Relaxed structures from a DFT study of an O vacancy holding one H in amorphous In-Ga-Zn oxide (In:Ga:Zn = 3:1:2)

They can include metastable forms and reference structures, such as a clean host or a free molecule. Learned potentials proposed many of the starting structures, and made any amorphous part.

A periodic cell (Ga12HIn36O95Zn24, charge +1), relaxed in r2SCAN:
168
Lattice="12.8635 0 0 0 12.8635 0 0 0 12.8635" pbc="T T T"
In 9.896 7.797 0.045
Zn 3.138 5.773 0.245
O 10.135 9.808 0.242
Ga 12.017 9.951 0.159
In 3.694 12.241 0.211
O 6.475 1.417 0.277
Zn 4.149 8.795 0.318
O 6.097 8.834 0.319
In 12.779 4.576 0.401
O 12.039 7.986 0.361
O 10.915 3.326 0.476
O 1.383 3.19 0.671
O 4.383 4.101 0.734
O 1.264 6.317 0.782
O 2.975 10.31 0.847
O 3.51 1.289 0.966
Zn 8.339 1.332 1.16
In 6.937 10.653 1.169
O 7.94 3.447 1.277
In 6.336 6.837 1.256
O 4.2 7.07 1.272
O 8.515 12.055 1.348
In 9.612 4.777 1.351
O 8.526 6.835 1.485
O 0.117 0.643 1.583
O 5.291 11.882 1.595
Zn 11.566 2.019 1.716
O 0.02 10.476 1.73
Zn 1.844 1.796 1.904
In 5.463 1.036 2.09
O 11.591 5.421 2.051
In 12.679 7.282 2.238
Ga 1.761 10.137 2.218
O 9.959 1.098 2.546
Ga 4.446 4.262 2.543
O 7.759 9.458 2.654
O 6.058 5.303 2.834
Ga 8.85 7.991 2.948
O 10.682 8.132 2.876
O 1.711 8.446 2.983
Ga 9.255 12.235 2.977
H 11.963 2.83 3.175
O 2.993 5.122 3.207
In 3.403 7.169 3.219
In 12.631 12.189 3.229
O 7.241 1.41 3.304
O 4.922 2.672 3.3
In 7.391 3.521 3.339
O 9.507 4.058 3.434
O 1.767 11.54 3.461
O 10.774 11.476 3.685
O 2.157 1.962 3.759
O 5.125 7.781 4.096
Zn 10.967 9.55 4.126
In 11.27 5.114 4.221
O 0.107 6.539 4.191
O 8.039 11.86 4.324
In 10.47 2.066 4.383
O 8.002 7.343 4.404
Zn 7.443 9.983 4.497
Zn 1.638 5.256 4.564
Zn 3.825 1.904 4.714
O 12.407 0.825 4.837
Ga 0.847 2.157 4.946
In 6.374 6.172 4.924
Zn 7.488 0.671 5.119
Ga 2.611 11.541 5.093
O 4.005 12.753 5.08
O 0.391 3.974 5.189
O 6.755 4.095 5.219
O 12.555 9.689 5.213
In 1.124 8.235 5.267
O 9.351 9.679 5.27
O 2.669 6.792 5.386
O 10.34 6.323 5.648
O 2.81 9.733 5.573
O 9.394 0.909 5.735
O 10.732 3.579 5.829
Zn 9.548 11.642 5.769
In 4.532 8.582 5.97
O 6.303 9.641 5.989
In 8.912 7.918 6.266
O 4.293 2.44 6.547
O 1.333 1.909 6.728
O 7.863 6.104 6.74
O 5.215 6.658 6.696
O 1.695 11.878 6.685
O 6.611 0.883 6.925
Zn 11.654 6.831 6.9
In 6.293 3.125 6.955
Zn 11.858 9.856 7.003
In 4.548 0.199 7.055
In 9.438 4.822 7.101
In 0.021 0.149 7.217
In 12.449 3.623 7.178
Zn 3.282 6.294 7.224
O 0.551 7.384 7.176
O 11.165 11.687 7.168
Zn 9.831 1.707 7.516
O 8.399 11.457 7.477
O 10.586 8.442 7.555
O 8.435 3.086 7.739
O 4.498 11.098 7.845
O 11.728 1.775 7.907
O 3.389 8.354 7.921
In 6.734 10.163 7.921
In 2.421 10.293 7.907
O 11.349 5.22 8.01
In 2.723 2.784 8.107
In 6.609 6.47 8.324
O 7.795 8.403 8.278
O 3.224 4.824 8.449
Ga 7.509 0.202 8.524
O 0.364 9.825 8.547
Ga 9.915 11.683 8.567
O 6.183 4.295 8.688
O 3.629 0.944 8.779
O 0.852 3.667 8.837
Ga 0.267 7.998 8.906
O 9.309 0.502 9.021
O 6.556 11.683 9.318
O 9.075 6.046 9.369
O 0.291 12.703 9.381
Zn 7.601 3.151 9.546
In 9.67 8.353 9.465
O 6.811 1.363 9.843
O 1.614 7.157 9.845
Ga 4.761 11.21 9.841
In 12.747 2.055 9.925
Zn 1.616 5.121 9.928
O 10.311 10.539 9.939
O 2.839 10.965 9.932
Zn 4.59 4.749 10.012
O 5.348 6.578 9.951
O 11.644 7.545 9.986
In 3.8 7.952 9.968
Zn 2.156 0.057 10.131
O 10.976 3.346 10.07
O 5.348 9.458 10.143
Zn 12.383 10.953 10.136
Zn 4.888 1.389 10.196
In 11.096 5.425 10.16
O 2.014 1.991 10.587
O 4.875 3.063 11.102
In 8.102 5.849 11.194
O 8.168 3.648 11.289
O 2.965 5.004 11.345
O 0.009 5.372 11.325
O 8.475 8.086 11.255
Zn 6.88 9.27 11.327
O 4.783 12.495 11.263
O 0.27 9.585 11.49
Zn 6.927 0.175 11.589
In 10.042 2.412 11.594
Zn 2.058 10.274 11.64
O 12.079 1.483 11.789
In 0.746 7.412 11.82
O 2.878 8.412 11.78
O 7.47 11.092 11.949
O 8.97 0.76 12.121
O 1.735 12.29 12.119
In 3.007 2.968 12.202
O 9.989 5.803 12.232
In 9.541 11.59 12.194
O 11.701 11.677 12.202
O 6.535 5.627 12.462
Ga 0.081 0.121 12.611
In 6.359 3.504 12.618

A periodic cell (Ga12HIn36O95Zn24, charge +1), relaxed in HSE06:
168
Lattice="12.8635 0 0 0 12.8635 0 0 0 12.8635" pbc="T T T"
In 9.872 7.833 0.057
Zn 3.123 5.769 0.237
Ga 12.017 9.959 0.172
In 3.685 12.249 0.219
O 6.466 1.434 0.256
Zn 4.137 8.798 0.322
O 6.087 8.867 0.348
O 10.138 9.83 0.287
In 12.773 4.568 0.361
O 12.015 7.998 0.363
O 10.902 3.325 0.463
O 1.388 3.209 0.657
O 4.389 4.098 0.719
O 1.242 6.325 0.723
O 3.499 1.299 0.941
O 2.979 10.32 0.86
Zn 8.325 1.363 1.189
O 7.933 3.439 1.242
In 6.308 6.845 1.242
In 6.927 10.688 1.198
In 9.583 4.81 1.27
O 4.187 7.072 1.278
O 8.514 12.103 1.393
O 8.468 6.918 1.458
O 0.095 0.669 1.579
O 5.291 11.922 1.597
Zn 11.536 2.046 1.743
O 0.045 10.474 1.722
Zn 1.842 1.829 1.909
O 11.593 5.434 1.961
In 5.462 1.076 2.054
In 12.699 7.252 2.204
Ga 1.769 10.103 2.227
Ga 4.438 4.264 2.524
O 9.974 1.139 2.648
O 7.78 9.531 2.675
O 6.039 5.309 2.829
O 10.654 8.059 2.919
Ga 8.809 8.015 2.95
O 1.69 8.397 2.963
Ga 9.29 12.258 3.008
H 11.929 2.894 3.21
O 2.968 5.114 3.16
In 3.39 7.144 3.23
In 12.67 12.181 3.193
O 7.234 1.464 3.292
O 4.907 2.674 3.278
In 7.402 3.568 3.307
O 9.363 4.386 3.328
O 1.768 11.488 3.48
O 10.82 11.468 3.646
O 2.189 1.884 3.763
In 11.096 5.285 4.098
O 5.098 7.753 4.107
Zn 10.953 9.536 4.118
O 0.075 6.444 4.157
O 7.945 7.424 4.423
O 8.08 11.904 4.358
In 10.682 1.963 4.481
Zn 1.614 5.187 4.537
Zn 7.448 10.027 4.523
Zn 3.872 1.847 4.701
O 12.497 0.784 4.847
In 6.379 6.177 4.916
Zn 7.549 0.737 5.108
Ga 1.009 2.038 5.083
Ga 2.602 11.472 5.119
O 3.976 12.702 5.136
O 6.795 4.106 5.215
O 12.527 9.569 5.226
In 1.114 8.163 5.279
O 9.351 9.703 5.281
O 0.676 3.824 5.424
O 2.639 6.734 5.374
O 2.822 9.655 5.529
O 10.287 6.393 5.643
O 10.794 3.694 5.651
O 9.451 0.928 5.77
Zn 9.542 11.643 5.812
In 4.545 8.576 5.969
O 6.285 9.667 6.006
In 8.876 7.962 6.284
O 4.327 2.426 6.531
O 7.856 6.126 6.738
O 5.216 6.657 6.686
O 1.599 11.695 6.667
O 1.522 1.615 6.802
O 6.632 0.895 6.926
In 6.294 3.129 6.935
In 9.404 4.804 6.94
Zn 11.585 6.856 6.929
Zn 11.874 9.844 7.012
In 4.567 0.202 7.072
In 12.415 3.701 7.167
Zn 3.299 6.25 7.199
O 0.514 7.325 7.179
O 11.171 11.674 7.192
In 0.049 0.089 7.272
O 8.392 11.45 7.509
Zn 9.855 1.699 7.576
O 10.549 8.463 7.571
O 8.47 3.1 7.7
O 11.777 1.807 7.81
O 3.393 8.344 7.933
In 6.713 10.169 7.94
In 2.425 10.256 7.936
O 4.479 11.103 7.857
O 11.243 5.206 7.976
In 2.728 2.752 8.101
In 6.607 6.468 8.314
O 7.769 8.411 8.275
O 3.23 4.779 8.433
Ga 7.516 0.202 8.525
O 0.37 9.782 8.561
Ga 9.914 11.656 8.585
O 6.204 4.295 8.655
O 3.68 0.951 8.795
O 0.844 3.654 8.793
Ga 0.271 7.961 8.898
O 9.321 0.481 9.031
O 6.536 11.7 9.312
O 9.056 6.103 9.415
O 0.272 12.702 9.404
Zn 7.623 3.174 9.522
In 9.657 8.346 9.475
O 6.851 1.371 9.85
Ga 4.746 11.217 9.847
In 12.755 2.067 9.899
Zn 1.609 5.101 9.92
O 5.338 6.571 9.923
O 1.608 7.14 9.857
O 10.33 10.503 9.926
O 2.827 10.97 9.936
O 10.97 3.331 10.048
Zn 4.58 4.74 9.991
O 11.641 7.516 9.964
In 3.815 7.956 9.971
Zn 2.154 0.063 10.147
In 11.047 5.414 10.131
O 5.354 9.472 10.147
Zn 12.368 10.915 10.135
Zn 4.927 1.386 10.211
O 2.012 2.002 10.567
O 4.882 3.07 11.095
In 8.085 5.887 11.207
O 8.18 3.679 11.27
O 2.951 4.982 11.338
O 12.825 5.357 11.295
O 8.476 8.127 11.269
O 4.769 12.487 11.275
Zn 6.877 9.31 11.361
O 0.259 9.584 11.506
Zn 6.952 0.19 11.598
In 10.055 2.417 11.589
Zn 2.051 10.27 11.645
O 12.09 1.492 11.754
In 0.694 7.405 11.793
O 2.888 8.423 11.761
O 7.491 11.123 11.994
O 1.727 12.295 12.13
O 8.996 0.785 12.16
In 3.01 2.967 12.189
O 9.956 5.841 12.24
O 11.688 11.691 12.237
In 9.544 11.626 12.299
O 6.531 5.635 12.461
Ga 0.074 0.139 12.604
In 6.365 3.514 12.593

A periodic cell (Ga12HIn36O95Zn24, charge +1), relaxed in r2SCAN:
168
Lattice="12.8635 0 0 0 12.8635 0 0 0 12.8635" pbc="T T T"
In 9.884 7.781 0.01
O 6.44 1.464 0.151
Zn 3.132 5.776 0.239
O 10.131 9.785 0.22
Ga 12.012 9.908 0.166
In 3.702 12.195 0.204
Zn 4.164 8.814 0.334
O 6.122 8.839 0.317
O 10.872 3.374 0.424
In 12.769 4.576 0.428
O 12.018 7.947 0.372
O 1.395 3.237 0.733
O 4.381 4.097 0.732
O 1.258 6.318 0.81
O 2.994 10.29 0.918
O 3.504 1.255 0.951
Zn 8.28 1.355 1.151
Zn 11.414 1.714 1.167
In 6.339 6.838 1.203
O 4.189 7.078 1.244
In 6.978 10.65 1.171
O 7.894 3.538 1.297
O 8.589 12.014 1.338
In 9.598 4.777 1.383
O 0.162 0.631 1.505
O 8.546 6.85 1.478
O 5.33 11.877 1.528
O 12.861 10.479 1.725
Zn 1.841 1.775 1.888
In 5.47 1.047 1.976
O 11.589 5.375 2.105
Ga 1.734 10.157 2.243
In 12.656 7.277 2.258
O 10.112 1.106 2.52
Ga 4.482 4.29 2.545
O 7.782 9.491 2.682
O 6.047 5.379 2.755
Ga 8.859 8.015 2.937
O 10.692 8.134 2.909
O 7.342 1.338 2.959
O 1.684 8.461 2.998
Ga 9.255 12.29 2.979
O 3.019 5.136 3.207
In 3.394 7.195 3.187
In 12.57 12.251 3.153
O 5.017 2.673 3.253
In 7.34 3.439 3.397
O 9.582 3.946 3.464
O 1.694 11.573 3.483
O 2.224 2.019 3.728
O 10.761 11.489 3.704
O 5.088 7.908 4.051
Zn 10.973 9.569 4.139
O 0.091 6.562 4.212
In 11.272 5.122 4.286
O 8.045 11.943 4.346
In 10.37 2.071 4.415
O 8.034 7.345 4.397
O 12.333 1.111 4.455
Zn 1.637 5.284 4.533
Zn 7.472 10.054 4.509
Zn 3.899 1.877 4.65
In 6.315 6.292 4.832
Ga 0.875 2.205 4.872
O 0.35 4 5.109
O 6.449 4.268 5.102
Ga 2.556 11.584 5.104
O 3.973 12.753 5.1
Zn 7.611 0.744 5.175
H 7.668 2.373 5.247
O 12.547 9.699 5.239
O 2.665 6.82 5.349
In 1.119 8.253 5.259
O 9.351 9.687 5.291
O 2.773 9.781 5.6
O 10.361 6.307 5.711
O 9.573 0.777 5.826
Zn 9.608 11.618 5.794
O 10.741 3.548 5.897
In 4.527 8.681 5.949
O 6.301 9.721 5.972
In 8.926 7.891 6.262
O 4.335 2.41 6.486
O 5.213 6.774 6.645
O 1.267 1.934 6.666
O 7.887 6.051 6.727
O 1.671 11.914 6.722
In 6.408 3.098 6.792
Zn 11.701 6.823 6.929
O 6.599 0.817 7.032
Zn 11.876 9.848 7.03
In 4.551 0.213 7.075
In 12.482 3.556 7.197
In 9.49 4.838 7.229
Zn 3.282 6.371 7.188
O 0.589 7.409 7.188
O 11.235 11.681 7.256
In 0.061 0.139 7.416
O 8.448 11.437 7.506
Zn 9.855 1.686 7.571
O 10.606 8.43 7.552
O 8.478 3.078 7.784
In 2.78 2.846 7.937
O 3.389 8.373 7.926
In 6.786 10.154 7.905
In 2.422 10.295 7.908
O 4.498 11.118 7.859
O 11.752 1.75 8.018
O 11.465 5.2 8.041
In 6.567 6.434 8.237
O 7.806 8.369 8.246
O 3.206 4.874 8.38
Ga 7.508 0.167 8.574
O 6.13 4.245 8.56
O 0.376 9.829 8.581
Ga 9.936 11.683 8.607
O 3.552 1.023 8.776
O 0.939 3.573 8.862
Ga 0.294 7.999 8.924
O 9.307 0.488 9.092
O 9.154 6.018 9.337
In 9.684 8.355 9.447
O 6.592 11.612 9.357
Zn 7.468 3.127 9.502
O 0.297 12.695 9.525
Ga 4.773 11.173 9.833
O 6.791 1.32 9.89
Zn 1.632 5.103 9.905
O 5.35 6.54 9.89
O 1.628 7.139 9.858
O 2.844 10.947 9.917
Zn 4.571 4.73 9.952
O 11.662 7.553 9.992
In 3.809 7.924 9.966
O 10.312 10.512 9.963
In 12.776 2.068 10.062
O 11.041 3.355 10.109
Zn 2.211 0.04 10.158
Zn 4.859 1.392 10.192
In 11.136 5.443 10.187
O 5.336 9.427 10.174
Zn 12.371 10.897 10.172
O 1.915 1.865 10.846
O 4.85 3.086 11.06
In 8.1 5.86 11.131
O 8.114 3.67 11.219
O 8.47 8.076 11.213
O 4.749 12.482 11.229
O 2.961 5.006 11.337
O 0.037 5.356 11.343
Zn 6.891 9.283 11.32
In 9.918 2.474 11.514
O 0.279 9.53 11.512
Zn 6.893 0.147 11.586
Zn 2.072 10.219 11.609
In 0.762 7.388 11.841
O 2.899 8.401 11.786
O 12.006 1.435 11.929
O 7.491 11.104 11.95
O 1.774 12.166 12.123
O 9.013 0.795 12.195
In 3.011 2.982 12.237
O 9.972 5.793 12.204
In 9.559 11.6 12.207
O 11.722 11.632 12.182
O 6.521 5.661 12.387
Ga 0.157 0.04 12.542
In 6.336 3.551 12.597

A periodic cell (Ga12HIn36O95Zn24, charge +1), relaxed in HSE06:
168
Lattice="12.8635 0 0 0 12.8635 0 0 0 12.8635" pbc="T T T"
In 9.868 7.802 0.041
O 6.511 1.461 0.119
Zn 3.092 5.772 0.239
O 10.127 9.804 0.229
Ga 12.002 9.926 0.155
In 3.659 12.198 0.216
Zn 4.147 8.816 0.322
O 6.12 8.855 0.326
O 10.911 3.392 0.439
In 12.769 4.548 0.418
O 11.998 7.964 0.371
O 1.458 3.292 0.719
O 4.421 4.088 0.708
O 1.219 6.326 0.781
O 3.503 1.26 0.934
O 2.992 10.303 0.94
Zn 11.208 1.581 1.057
Zn 8.272 1.43 1.206
In 6.327 6.825 1.164
O 4.186 7.076 1.226
In 6.944 10.643 1.211
O 7.882 3.595 1.299
In 9.619 4.779 1.391
O 8.537 11.995 1.414
O 0.094 0.648 1.485
O 8.515 6.872 1.482
O 5.331 11.921 1.476
O 12.852 10.498 1.707
In 5.473 1.086 1.93
Zn 1.8 1.794 1.854
O 11.59 5.372 2.11
In 12.634 7.267 2.24
Ga 1.709 10.157 2.244
Ga 4.483 4.3 2.518
O 10.108 1.083 2.633
O 6.027 5.406 2.744
O 7.742 9.489 2.712
O 7.313 1.382 2.94
O 10.657 8.133 2.897
Ga 8.825 8.016 2.951
O 1.678 8.457 2.982
Ga 9.235 12.304 3.036
In 12.543 12.278 3.135
O 4.997 2.685 3.231
O 3.019 5.155 3.163
In 3.387 7.204 3.168
In 7.346 3.456 3.396
O 9.581 3.935 3.463
O 1.652 11.561 3.492
O 2.202 2.002 3.703
O 10.758 11.479 3.712
O 5.055 7.918 4.055
Zn 10.961 9.559 4.138
O 0.086 6.554 4.183
In 11.27 5.112 4.27
O 8.012 7.353 4.423
O 8.035 11.959 4.396
O 12.341 1.082 4.501
In 10.389 2.058 4.461
Zn 1.63 5.278 4.491
Zn 7.471 10.062 4.542
Zn 3.886 1.86 4.619
In 6.29 6.31 4.8
Ga 0.877 2.193 4.867
O 0.357 3.986 5.098
O 6.511 4.304 5.097
Ga 2.533 11.57 5.099
O 3.949 12.739 5.103
In 1.116 8.225 5.25
O 12.529 9.633 5.249
Zn 7.614 0.715 5.303
H 7.557 2.345 5.27
O 2.659 6.803 5.33
O 9.34 9.678 5.312
O 2.764 9.77 5.599
O 10.361 6.289 5.686
Zn 9.634 11.616 5.807
O 9.572 0.789 5.873
O 10.757 3.554 5.883
In 4.517 8.685 5.948
O 6.263 9.75 5.988
In 8.943 7.868 6.266
O 4.349 2.41 6.451
O 5.225 6.783 6.622
O 1.28 1.932 6.656
O 1.649 11.894 6.71
In 6.401 3.109 6.773
O 7.923 6.053 6.775
Zn 11.697 6.807 6.916
Zn 11.875 9.831 7.039
In 4.553 0.204 7.055
O 6.583 0.804 7.11
In 12.491 3.55 7.178
In 9.5 4.814 7.207
Zn 3.288 6.37 7.174
O 0.597 7.371 7.171
O 11.235 11.675 7.251
In 0.06 0.13 7.4
O 10.607 8.395 7.544
O 8.445 11.454 7.523
Zn 9.861 1.669 7.636
O 8.492 3.072 7.791
In 2.788 2.842 7.902
O 3.396 8.378 7.928
In 6.819 10.152 7.893
In 2.421 10.294 7.893
O 4.48 11.127 7.862
O 11.774 1.746 8.001
O 11.458 5.178 8.013
In 6.557 6.436 8.219
O 7.808 8.371 8.251
O 3.22 4.851 8.351
O 6.145 4.233 8.541
Ga 7.505 0.138 8.631
O 0.401 9.8 8.556
Ga 9.943 11.663 8.611
O 3.571 1.033 8.729
O 0.949 3.579 8.829
Ga 0.324 7.976 8.896
O 9.308 0.449 9.15
O 9.2 6.035 9.377
In 9.706 8.338 9.444
O 6.581 11.565 9.372
Zn 7.461 3.103 9.499
O 0.311 12.688 9.494
O 5.324 6.55 9.841
Ga 4.746 11.146 9.814
O 6.797 1.284 9.948
Zn 4.571 4.735 9.934
Zn 1.646 5.095 9.902
O 1.638 7.131 9.861
O 10.369 10.437 9.877
O 2.826 10.939 9.901
In 12.826 2.073 10.019
O 11.699 7.535 9.969
In 3.801 7.932 9.97
Zn 2.212 0.035 10.148
Zn 4.844 1.423 10.144
O 11.065 3.363 10.071
Zn 12.366 10.878 10.144
In 11.166 5.445 10.151
O 5.306 9.43 10.249
O 1.998 1.886 10.781
O 4.883 3.095 11.05
In 8.154 5.865 11.148
O 8.144 3.659 11.208
O 8.492 8.091 11.221
O 4.694 12.473 11.215
O 2.972 4.997 11.33
O 0.03 5.348 11.339
Zn 6.912 9.303 11.337
In 9.973 2.568 11.521
O 0.259 9.535 11.511
Zn 6.678 0.047 11.602
Zn 2.054 10.213 11.59
In 0.716 7.387 11.82
O 2.879 8.406 11.779
O 12.136 1.501 11.872
O 7.528 11.158 11.986
O 1.761 12.166 12.119
In 3.035 2.988 12.214
O 9.978 5.81 12.248
O 11.697 11.657 12.176
O 6.545 5.666 12.348
In 9.552 11.675 12.383
Ga 0.147 0.055 12.528
O 9.502 0.932 12.614
In 6.358 3.56 12.574

A periodic cell (Ga12HIn36O95Zn24, charge +1), relaxed in r2SCAN:
168
Lattice="12.8635 0 0 0 12.8635 0 0 0 12.8635" pbc="T T T"
In 9.904 7.782 0.009
O 10.134 9.792 0.231
Ga 12.023 9.914 0.15
In 3.729 12.214 0.215
O 6.483 1.431 0.28
Zn 3.156 5.786 0.256
Zn 4.169 8.785 0.307
O 6.121 8.825 0.32
O 10.896 3.364 0.419
In 12.793 4.588 0.403
O 12.039 7.961 0.366
O 1.384 3.221 0.745
O 4.385 4.096 0.767
O 1.281 6.33 0.788
O 3.026 10.297 0.886
O 3.52 1.256 0.993
Zn 8.329 1.31 1.137
Zn 11.422 1.713 1.179
In 6.97 10.633 1.173
O 7.971 3.455 1.289
In 9.633 4.785 1.338
In 6.359 6.858 1.291
O 4.216 7.067 1.275
O 8.541 12.05 1.326
O 0.139 0.615 1.501
O 8.577 6.817 1.488
O 5.336 11.88 1.588
O 0.019 10.488 1.705
Zn 1.828 1.747 1.887
O 11.611 5.421 2.048
In 5.472 1.029 2.092
In 12.737 7.287 2.247
Ga 1.766 10.178 2.212
O 10.021 1.108 2.462
Ga 4.434 4.281 2.575
O 7.767 9.406 2.649
O 6.085 5.285 2.826
Ga 8.903 7.979 2.949
O 10.738 8.096 2.935
O 1.708 8.488 2.962
Ga 9.231 12.243 2.972
In 12.572 12.204 3.145
In 3.404 7.195 3.214
O 7.292 1.386 3.29
O 4.975 2.684 3.298
In 7.389 3.498 3.324
O 3.003 5.144 3.269
O 9.641 3.958 3.446
O 1.718 11.594 3.456
O 2.152 2.024 3.732
O 10.741 11.473 3.678
O 5.186 7.772 4.048
Zn 10.969 9.558 4.144
In 11.305 5.185 4.202
O 0.195 6.551 4.216
O 7.974 11.81 4.271
O 12.255 1.053 4.43
In 10.341 2.076 4.37
O 8.076 7.265 4.386
Zn 7.391 9.928 4.491
Zn 3.812 1.932 4.672
Zn 1.67 5.194 4.714
Ga 0.762 2.205 4.825
In 6.398 6.166 4.892
O 0.077 3.944 4.96
Zn 7.438 0.599 5.12
Ga 2.582 11.607 5.083
O 3.982 12.807 5.071
O 6.831 4.085 5.204
O 12.55 9.75 5.218
O 2.775 7.047 5.336
In 1.126 8.306 5.253
O 9.322 9.653 5.251
O 2.805 9.835 5.594
O 9.351 0.818 5.701
O 10.355 6.244 5.692
Zn 9.518 11.605 5.748
O 10.574 3.359 6.048
In 4.446 8.496 5.956
O 6.263 9.538 5.989
H 2.392 4.538 6.126
In 8.913 7.89 6.263
O 4.319 2.456 6.496
O 1.184 1.966 6.618
O 5.169 6.527 6.645
O 7.857 6.091 6.749
O 1.712 11.976 6.717
O 6.587 0.87 6.918
In 6.33 3.122 6.933
Zn 3.309 5.876 6.918
Zn 11.678 6.8 6.92
Zn 11.863 9.853 7.016
In 4.497 0.268 7.063
In 12.41 3.53 7.174
In 9.429 4.808 7.192
O 0.546 7.44 7.15
O 11.186 11.693 7.188
In 0.045 0.127 7.406
Zn 9.832 1.728 7.446
O 8.394 11.43 7.444
O 10.584 8.43 7.53
O 8.385 3.065 7.789
In 2.702 2.898 7.892
O 3.47 8.484 7.935
In 6.715 10.151 7.89
In 2.464 10.338 7.888
O 4.542 11.207 7.866
O 11.724 1.71 8.037
O 11.404 5.187 8.02
In 6.55 6.455 8.285
O 7.782 8.384 8.268
Ga 7.484 0.189 8.514
O 3.255 4.826 8.549
Ga 9.893 11.697 8.549
O 0.379 9.853 8.552
O 6.137 4.288 8.667
O 3.513 1.082 8.761
O 0.882 3.599 8.838
Ga 0.299 8.016 8.893
O 9.276 0.516 8.981
O 9.109 6.014 9.351
In 9.661 8.352 9.436
O 6.627 11.631 9.352
O 0.295 12.689 9.515
Zn 7.499 3.131 9.552
O 6.745 1.336 9.831
O 1.626 7.151 9.833
Ga 4.798 11.212 9.842
Zn 1.644 5.106 9.908
In 3.809 7.926 9.917
O 10.28 10.549 9.933
O 2.866 11.004 9.913
In 12.757 2.072 10.041
O 5.395 6.576 9.984
O 11.65 7.564 9.957
O 11.023 3.363 10.111
Zn 4.592 4.75 10.055
Zn 12.368 10.902 10.149
Zn 2.197 0.064 10.156
Zn 4.821 1.428 10.17
In 11.121 5.45 10.164
O 5.34 9.457 10.162
O 1.894 1.882 10.854
O 4.867 3.065 11.137
In 8.073 5.867 11.158
O 8.476 8.08 11.229
O 4.787 12.52 11.247
O 8.114 3.657 11.272
O 0.032 5.374 11.323
Zn 6.879 9.267 11.315
O 2.95 4.999 11.383
In 9.928 2.453 11.517
O 0.293 9.544 11.491
Zn 6.891 0.162 11.577
Zn 2.092 10.236 11.587
In 0.779 7.401 11.818
O 2.908 8.404 11.758
O 11.988 1.423 11.911
O 7.471 11.086 11.956
O 8.97 0.754 12.098
In 9.546 11.565 12.137
O 1.784 12.183 12.136
O 9.975 5.796 12.192
O 11.716 11.627 12.162
In 3.003 2.978 12.262
Ga 0.15 0.037 12.528
O 6.563 5.635 12.498
In 6.342 3.524 12.653
